Relaxed point defects in Ga2SbP (I-42d)

Each is one defect in a periodic cell, named by the atoms that it adds and removes. Nearby atoms may have rearranged, and its site needn't be the most stable one. Unless it was free, the lattice is the bulk crystal's, which may come from another functional.

One interstitial H atom (Ga24HP12Sb12, charge +1), loosely relaxed in r2SCAN:
49
Lattice="2.8977 -8.693 -5.7469 2.8977 8.693 -5.7469 8.693 -2.8977 5.7469" pbc="T T T"
Sb 5.784 -2.902 -8.635
Ga 3.988 1.599 -7.605
Ga 4.356 -4.576 -7.184
Ga 7.274 -1.263 -7.242
H 4.97 0.561 -6.177
P 5.81 -5.803 -5.758
Sb 2.925 -2.875 -5.778
Sb 8.664 -2.918 -5.774
Sb 8.71 2.868 -5.732
P 5.997 -0.156 -5.533
Ga 4.588 -7.277 -4.353
Ga 12.845 -4.348 -4.352
Ga 10.307 -1.431 -4.394
Ga 7.038 -4.374 -4.298
Ga 4.604 4.364 -4.302
Ga 4.568 -1.537 -4.211
Ga 7.114 1.472 -4.201
P 11.507 -2.934 -2.974
P 5.809 -8.689 -2.89
Sb 8.716 -5.809 -2.877
Sb 2.968 -5.738 -2.95
Sb 2.922 -0.002 -2.866
P 5.805 2.907 -2.86
P 5.825 -2.957 -2.823
Sb 8.742 -0.021 -2.824
Ga 10.149 -9.92 -1.456
Ga 7.255 -7.461 -1.448
Ga 4.365 -4.144 -1.375
Ga 10.125 -4.125 -1.432
Ga 1.462 -1.67 -1.444
Ga 7.25 -1.675 -1.411
Ga 4.366 1.665 -1.431
Ga 10.142 1.706 -1.428
Ga 7.249 4.141 -1.431
P 8.706 -8.686 -0.024
P 2.908 -2.89 -0.001
P 8.694 -2.913 0.009
Sb 5.811 0.001 0.001
Sb 11.562 0.054 0.041
P 8.683 2.906 -0.01
Ga 9.923 -7.201 1.393
Ga 7.459 -4.354 1.445
Ga 9.926 -1.484 1.446
Ga 4.149 -1.447 1.435
Ga 7.482 1.441 1.434
P 8.704 -5.794 2.869
Sb 5.801 -2.898 2.871
P 8.713 -0.007 2.863
Sb 8.703 -2.896 5.717

One interstitial H atom (Ga24HP12Sb12, charge -1), loosely relaxed in r2SCAN:
49
Lattice="2.8977 -8.693 -5.7469 2.8977 8.693 -5.7469 8.693 -2.8977 5.7469" pbc="T T T"
Sb 5.805 -2.911 -8.632
Ga 4.348 -4.566 -7.176
Ga 7.225 -1.201 -7.215
Ga 4.327 1.244 -7.192
Sb 2.92 -2.877 -5.751
P 5.775 0.002 -5.775
P 5.777 -5.759 -5.715
Sb 8.644 -2.817 -5.726
Ga 7.038 1.447 -4.38
Ga 4.545 4.346 -4.376
Ga 4.558 -7.244 -4.32
Ga 12.825 -4.355 -4.308
Ga 7.003 -4.303 -4.289
Ga 4.535 -1.398 -4.27
Ga 10.359 -1.417 -4.311
P 5.797 2.893 -3.012
P 5.804 -8.687 -2.893
Sb 2.892 -5.791 -2.884
Sb 8.707 -5.79 -2.914
P 5.778 -2.872 -2.859
P 11.581 -2.895 -2.887
Sb 8.681 0.019 -2.886
Sb 2.975 0.104 -2.781
Sb 8.622 5.687 -2.752
Ga 10.113 -9.96 -1.463
Ga 7.263 -7.446 -1.459
Ga 1.485 -1.625 -1.478
Ga 10.148 1.685 -1.463
Ga 4.339 -4.125 -1.437
Ga 10.137 -4.14 -1.44
Ga 7.265 -1.68 -1.43
Ga 4.6 1.858 -1.22
Ga 6.974 3.907 -1.204
H 5.795 2.892 -0.314
P 8.705 -8.682 -0.015
Sb 5.82 -5.787 -0.03
P 2.891 -2.888 -0.018
P 8.706 -2.908 0.005
Sb 5.825 -0.09 0.047
Sb 11.553 -0.007 -0.024
P 8.719 2.851 0.023
Ga 9.935 -7.222 1.418
Ga 7.486 1.397 1.446
Ga 7.43 -4.31 1.467
Ga 4.152 -1.519 1.494
Ga 9.948 -1.484 1.476
P 8.708 -5.775 2.858
P 8.703 -0.026 2.898
Sb 8.69 -2.906 5.736

One interstitial H atom (Ga24HP12Sb12, atomic moments summing to 0.5 μB), loosely relaxed in r2SCAN:
49
Lattice="2.8977 -8.693 -5.7469 2.8977 8.693 -5.7469 8.693 -2.8977 5.7469" pbc="T T T"
Sb 5.77 -2.875 -8.642
Ga 4.074 1.426 -7.434
Ga 4.355 -4.559 -7.186
Ga 7.282 -1.268 -7.236
H 5.023 0.493 -6.272
P 5.799 -5.799 -5.756
Sb 2.922 -2.857 -5.782
Sb 8.663 -2.926 -5.799
Sb 8.703 2.868 -5.726
P 6.117 -0.244 -5.463
Ga 10.283 -1.415 -4.41
Ga 4.56 -7.25 -4.328
Ga 7.035 -4.359 -4.307
Ga 12.795 -4.32 -4.337
Ga 4.57 4.36 -4.304
Ga 4.6 -1.545 -4.224
Ga 7.126 1.45 -4.185
P 11.466 -2.88 -3.006
P 5.803 -8.686 -2.894
Sb 2.9 -5.76 -2.929
Sb 8.707 -5.798 -2.877
Sb 2.931 0 -2.891
P 5.802 2.908 -2.87
P 5.814 -2.97 -2.806
Sb 8.763 -0.001 -2.797
Ga 10.148 -9.916 -1.455
Ga 7.248 -7.454 -1.452
Ga 10.138 -4.099 -1.456
Ga 4.337 -4.175 -1.392
Ga 1.466 -1.656 -1.449
Ga 7.254 -1.671 -1.421
Ga 4.356 1.67 -1.439
Ga 10.155 1.73 -1.405
Ga 7.247 4.133 -1.431
P 8.701 -8.676 -0.029
P 2.902 -2.895 -0.002
P 8.701 -2.901 0.004
Sb 5.805 0.003 -0.006
Sb 11.559 0.07 0.002
P 8.673 2.917 -0.01
Ga 9.933 -7.201 1.397
Ga 7.465 -4.347 1.435
Ga 4.143 -1.445 1.43
Ga 9.942 -1.45 1.427
Ga 7.472 1.449 1.434
P 8.706 -5.782 2.866
Sb 5.8 -2.898 2.869
P 8.711 0 2.86
Sb 8.694 -2.896 5.725

One Ga vacancy (Ga31P16Sb16), relaxed in r2SCAN:
63
Lattice="-11.5907 0 0 0 -11.5907 0 17.3861 17.3861 11.4938" pbc="T T T"
Sb -5.846 -11.581 0.004
P -8.789 -8.759 0.013
Sb -5.803 -5.784 0.003
P -2.875 -2.867 0.007
P -8.694 -2.867 0.056
Sb 0.065 0.337 0.3
Ga -7.513 -7.309 1.355
Ga -1.647 -7.315 1.437
Ga -4.102 -4.347 1.437
Ga 1.624 -4.347 1.437
Ga -1.647 -1.378 1.437
Ga -4.174 1.449 1.437
Ga -7.513 -1.384 1.518
Sb 0.065 2.561 2.574
P 2.896 -5.826 2.818
P -2.875 -5.826 2.866
Sb -5.803 -2.909 2.871
Sb -0.005 -2.874 2.887
P -2.959 -0.022 2.887
P 2.802 0.066 2.861
Sb -5.846 2.888 2.87
Ga 1.497 4.423 4.185
Ga -1.436 -4.578 4.298
Ga 4.331 -4.591 4.291
Ga -4.377 -1.252 4.343
Ga 1.503 -1.227 4.308
Ga -1.443 1.19 4.256
Ga 4.311 1.155 4.287
Ga -4.361 4.545 4.281
P 0 -0.016 5.737
Sb -2.87 2.9 5.701
Sb 2.912 2.857 5.746
P 0.023 5.704 5.67
P 5.793 5.784 5.737
Sb 8.694 8.673 5.749
P 5.8 0.021 5.785
Sb 2.907 8.664 5.752
Ga 1.21 1.446 7.18
Ga 7.05 1.501 7.208
Ga 10.354 4.336 7.171
Ga 4.559 4.358 7.196
Ga 1.255 7.192 7.159
Ga 7.005 7.247 7.187
Ga 4.559 10.143 7.189
Ga 10.354 10.141 7.179
P 11.589 2.909 8.63
Sb 8.707 5.836 8.621
P 5.795 8.709 8.63
P 11.595 8.672 8.583
Sb 2.898 11.611 8.618
Sb 8.702 11.62 8.616
P 5.818 2.989 8.697
Sb 2.925 5.793 8.666
Ga 13.01 9.945 10.024
Ga 13.025 4.148 10.086
Ga 4.352 7.503 10.111
Ga 10.106 7.538 10.081
Ga 7.298 9.92 10.059
Ga 4.359 13.271 10.069
Ga 10.127 13.284 10.076
Ga 7.292 4.27 10.182
P 14.427 8.715 11.481
Sb 5.79 11.567 11.48
